Relaxed structures from a DFT study of these cases:
- the reaction [C2H3O2]* + Mo(CO)6 → [C2H3O2]Mo(CO)5* + CO at a full inhibitor layer of acetic acid (bound by AcOH + NH2* → C2H3O2* + NH3; 4.3 per nm²), less one molecule per cell, on amorphous Si3N4 with 4.3 NH2 and 4.3 NH per nm²
- the reaction Mo(CO)6 → MoC6O6(NH2)* (in which the surface's Si-N bond parts, with what it took from the surface in brackets) at a full inhibitor layer of acetic acid (bound by AcOH + NH2* → C2H3O2* + NH3; 4.3 per nm²), less one molecule per cell, on amorphous Si3N4 with 4.3 NH2 and 4.3 NH per nm²
- the reaction Mo(CO)6 → Mo(CO)5* + CO at a full inhibitor layer of acetic acid (bound by AcOH + NH2* → C2H3O2* + NH3; 4.3 per nm²), less one molecule per cell, on amorphous Si3N4 with 4.3 NH2 and 4.3 NH per nm²
- Mo(CO)6 adsorbed on a full inhibitor layer of acetic acid (bound by AcOH + NH2* → C2H3O2* + NH3; 4.3 per nm²), less one molecule per cell, on amorphous Si3N4 with 4.3 NH2 and 4.3 NH per nm²
- Mo(CO)6 adsorbed on a full inhibitor layer of acetic acid (bound by AcOH + NH2* → C2H3O2* + NH3; 4.3 per nm²) on amorphous Si3N4 with 4.3 NH2 and 4.3 NH per nm²
- the reaction Mo(CO)6 → Mo(CO)5* + CO at a full inhibitor layer of acetic acid (bound by AcOH + NH2* → C2H3O2* + NH3; 4.3 per nm²) on amorphous Si3N4 with 4.3 NH2 and 4.3 NH per nm²
- the reaction Mo(CO)6 → MoC6O6(NH2)* (in which the surface's Si-N bond parts, with what it took from the surface in brackets) at a full inhibitor layer of acetic acid (bound by AcOH + NH2* → C2H3O2* + NH3; 4.3 per nm²) on amorphous Si3N4 with 4.3 NH2 and 4.3 NH per nm²
- the reaction [C2H3O2]* + Mo(CO)6 → [C2H3O2]Mo(CO)5* + CO at a full inhibitor layer of acetic acid (bound by AcOH + NH2* → C2H3O2* + NH3; 4.3 per nm²) on amorphous Si3N4 with 4.3 NH2 and 4.3 NH per nm²

They can include metastable forms and reference structures, such as a clean host or a free molecule. Learned potentials proposed many of the starting structures, and made any amorphous part.

A slab (C13H32MoN42O13Si31), relaxed in r2SCAN+rVV10 with the first 39 atoms held:
132
Lattice="10.7284 0 0 0.5929 10.8538 0 0 0 27.5" pbc="T T F"
H 2.188 4.547 6
H 5.754 2.33 6.18
H 10.494 4.261 6.169
H 3.997 7.335 6.398
H 6.981 8.052 6.417
H 3.483 2.948 6.589
H 6.258 10.457 6.727
H 5.228 4.859 6.786
Si 1.007 4.577 6.898
H 1.956 8.568 7.009
H 10.335 1.802 7.178
N 3.734 6.919 7.282
Si 5.192 1.868 7.478
N 3.711 2.662 7.536
N 8.811 6.255 7.483
H 2.967 10.382 7.474
N 5.474 0.144 7.553
H 8.732 0.884 7.605
H 11.187 8.916 7.608
N 0.959 6.191 7.706
Si 7.428 7.49 7.714
N 8.138 0.096 7.828
Si 4.791 5.75 7.882
Si 2.231 7.385 7.867
N 10.335 8.554 8.019
N 1.193 3.546 8.275
Si 10.277 6.88 8.401
N 3.258 10.443 8.433
Si 10.619 2.415 8.501
N 6.178 6.616 8.522
Si 6.697 0.455 8.707
N 6.376 2.136 8.839
Si 2.889 3.427 8.774
Si 9.291 9.658 8.783
Si 8.696 4.95 8.914
N 7.897 8.588 8.904
N 9.094 3.269 8.985
N 3.942 4.813 9.137
N 2.371 7.853 9.543
Si 2.26 0.796 9.613
N 0.538 1.136 9.561
Si 3.481 9.262 9.637
Si 7.497 3.032 9.827
N 9.803 5.958 9.784
N 7.27 4.739 9.884
N 3.084 2.262 9.991
N 4.979 8.646 10.034
Si 6.64 8.917 10.04
Si 6.42 6.198 10.215
N 7.106 10.531 10.349
N 9.645 10.511 10.32
Si 3.923 5.097 10.826
N 3.412 10.563 10.808
Si 10.528 0.257 10.901
Si 1.953 7.08 11.11
N 7.045 7.586 11.082
N 5.006 6.292 11.236
N 2.292 5.348 11.275
N 7.772 2.446 11.44
Si 10.024 5.751 11.45
Si 8.428 10.329 11.52
Si 3.658 2.455 11.612
N 4.65 3.798 11.624
Si 4.694 7.941 11.642
N 0.954 9.673 11.626
N 10.512 4.112 11.821
N 11.095 7.06 11.753
N 4.738 1.26 12.196
N 3.027 7.999 12.152
N 10.489 1.356 12.265
Si 9.424 2.764 12.302
Si 1.436 4.233 12.312
Si 4.366 10.703 12.26
N 8.936 8.856 12.391
Si 6.442 1.734 12.456
N 2.211 2.703 12.547
N 8.699 6 12.49
Si 7.92 7.485 12.517
Si 10.623 8.57 12.452
H 4.903 4.112 12.557
N 5.272 9.279 12.618
N 7.392 0.401 12.903
Si 2.126 9.361 12.866
Si 1.283 1.391 13.198
H 8.622 5.38 13.292
N 2.932 10.838 13.312
H 5.514 9.129 13.59
O 6.236 2.856 13.718
H 7.811 10.694 13.726
N 9.014 3.215 13.902
O 1.314 4.896 13.879
O 6.954 7.501 13.892
N 0.848 8.808 13.888
O 3.51 5.275 14.136
H 9.775 3.665 14.395
H 8.621 2.502 14.501
C 2.379 5.301 14.58
O 0.756 1.746 14.742
H 0.911 8.187 14.681
C 5.91 2.504 14.947
C 7.094 6.775 15.035
O 5.792 1.314 15.238
O 8.055 6.087 15.272
H 5.001 6.711 15.397
H 5.048 4.343 15.458
O 2.726 2.35 15.654
C 1.544 2.126 15.771
C 5.768 3.64 15.881
H 6.732 4.154 15.945
C 5.919 6.954 15.936
C 2.041 5.77 15.962
H 0.972 5.926 16.092
O 8.552 9.122 16.05
H 2.594 6.683 16.186
H 5.864 8.001 16.234
O 3.616 9.489 16.19
C 7.682 9.795 16.38
C 4.581 10.047 16.463
H 2.378 5.003 16.664
H 6.024 6.337 16.824
H 10.644 2.922 16.894
H 5.442 3.305 16.86
C 0.759 2.243 17.04
Mo 5.653 0.17 17.165
H 0.333 1.27 17.29
H 1.389 2.592 17.851
C 7.2 1.207 17.995
C 4.379 1.395 18.188
O 8.06 1.776 18.496
C 6.207 9.842 18.731
O 3.703 2.034 18.856
O 6.19 9.132 19.639
